Relaxed structures: P63/mmc C(0001) on Pnnm In4Se3(010)

10 cells of C(0001) on 1 of In4Se3(010), with [1-100] along [001]; the film is strained by +0.8% and −4.0% in the plane and −0.2% along its normal. The learned potential PET-MAD placed the film on the substrate, for up to three pairs of terminations. DFT then relaxed up to 6 Å on each side of the interface, with the rest of the substrate held and the rest of the film rigid, and the same atoms of each slab alone.

The interface (C80In24Se18), relaxed in r2SCAN+rVV10:
122
Lattice="4.0851 0 0 0 12.3722 0 0 0 53.76" pbc="T T F"
Se 4.082 8.149 7.341
In 4.083 11.017 7.709
In 2.038 7.889 8.97
Se 2.042 10.443 10.014
In 2.05 6.507 11.383
In 4.084 10.434 11.843
Se 2.051 1.744 11.867
Se 0.005 7.881 12.63
In 2.04 4.151 12.916
In 0.011 0.523 13.164
Se 0 4.319 14.67
In 2.043 7.49 15.026
Se 2.043 10.444 15.034
In 0 1.779 15.632
In 0 10.593 16.705
Se 2.043 1.928 17.303
In 2.043 4.882 17.311
Se 0 8.053 17.667
In 0 12.056 19.059
In 2.043 8.176 19.424
Se 0 4.465 19.698
Se 2.043 10.651 20.362
In 0 1.99 20.635
In 2.043 5.87 21
Se 2.043 1.867 22.392
In 0 11.068 22.749
Se 0 8.114 22.756
In 2.043 4.407 23.354
In 2.043 7.965 24.427
In 0 1.304 25.033
Se 0 4.258 25.025
Se 2.043 10.506 25.39
In 2.043 6.76 26.93
In 0 10.362 27.134
Se 2.044 1.784 27.441
Se 0 7.988 28.236
In 2.043 4.316 28.295
In 0.001 0.369 28.639
Se 0 4.328 30.129
In 0.002 1.734 31.042
In 2.043 4.78 32.473
Se 2.044 1.913 32.677
C 0.735 8.192 35.949
C 3.448 8.192 35.948
C 0.739 0.767 36.03
C 3.453 0.766 36.027
C 1.407 2.004 36.047
C 2.78 2.001 36.044
C 0.736 3.24 36.023
C 3.448 3.24 36.019
C 1.407 4.478 35.998
C 2.781 4.479 35.994
C 0.737 5.717 35.975
C 3.45 5.718 35.973
C 1.405 6.955 35.956
C 2.778 6.955 35.956
C 1.407 9.429 35.961
C 2.781 9.432 35.96
C 0.739 10.668 35.974
C 3.453 10.669 35.974
C 1.41 11.904 35.998
C 2.781 11.904 35.995
C 0.883 5.718 39.344
C 2.255 5.717 39.345
C 0.213 6.955 39.339
C 2.925 6.954 39.338
C 0.883 8.192 39.338
C 2.256 8.192 39.338
C 0.214 9.43 39.34
C 2.926 9.429 39.34
C 0.884 10.667 39.345
C 2.256 10.667 39.344
C 0.884 0.769 39.359
C 2.257 0.769 39.359
C 0.214 2.006 39.361
C 2.927 2.006 39.36
C 0.884 3.244 39.358
C 2.256 3.243 39.358
C 0.213 4.481 39.351
C 2.926 4.48 39.353
C 0.214 11.904 39.353
C 2.927 11.904 39.352
C 0.628 0.769 42.698
C 3.34 0.769 42.698
C 1.298 2.006 42.698
C 2.671 2.006 42.698
C 0.628 3.243 42.698
C 3.34 3.243 42.698
C 1.298 4.48 42.698
C 2.671 4.48 42.698
C 0.628 5.718 42.698
C 3.34 5.718 42.698
C 1.298 6.955 42.698
C 2.671 6.955 42.698
C 0.628 8.192 42.698
C 3.34 8.192 42.698
C 1.298 9.429 42.698
C 2.671 9.429 42.698
C 0.628 10.666 42.698
C 3.34 10.666 42.698
C 1.298 11.904 42.698
C 2.671 11.904 42.698
C 0.674 0.759 46.267
C 2.048 0.759 46.266
C 0.005 1.996 46.266
C 2.717 1.996 46.267
C 0.674 3.233 46.267
C 2.048 3.233 46.266
C 0.005 4.471 46.266
C 2.717 4.471 46.267
C 0.674 5.708 46.267
C 2.048 5.708 46.266
C 0.005 6.945 46.266
C 2.717 6.945 46.267
C 0.674 8.182 46.267
C 2.048 8.182 46.266
C 0.005 9.419 46.266
C 2.717 9.419 46.267
C 0.674 10.657 46.267
C 2.048 10.657 46.266
C 0.005 11.894 46.266
C 2.717 11.894 46.267
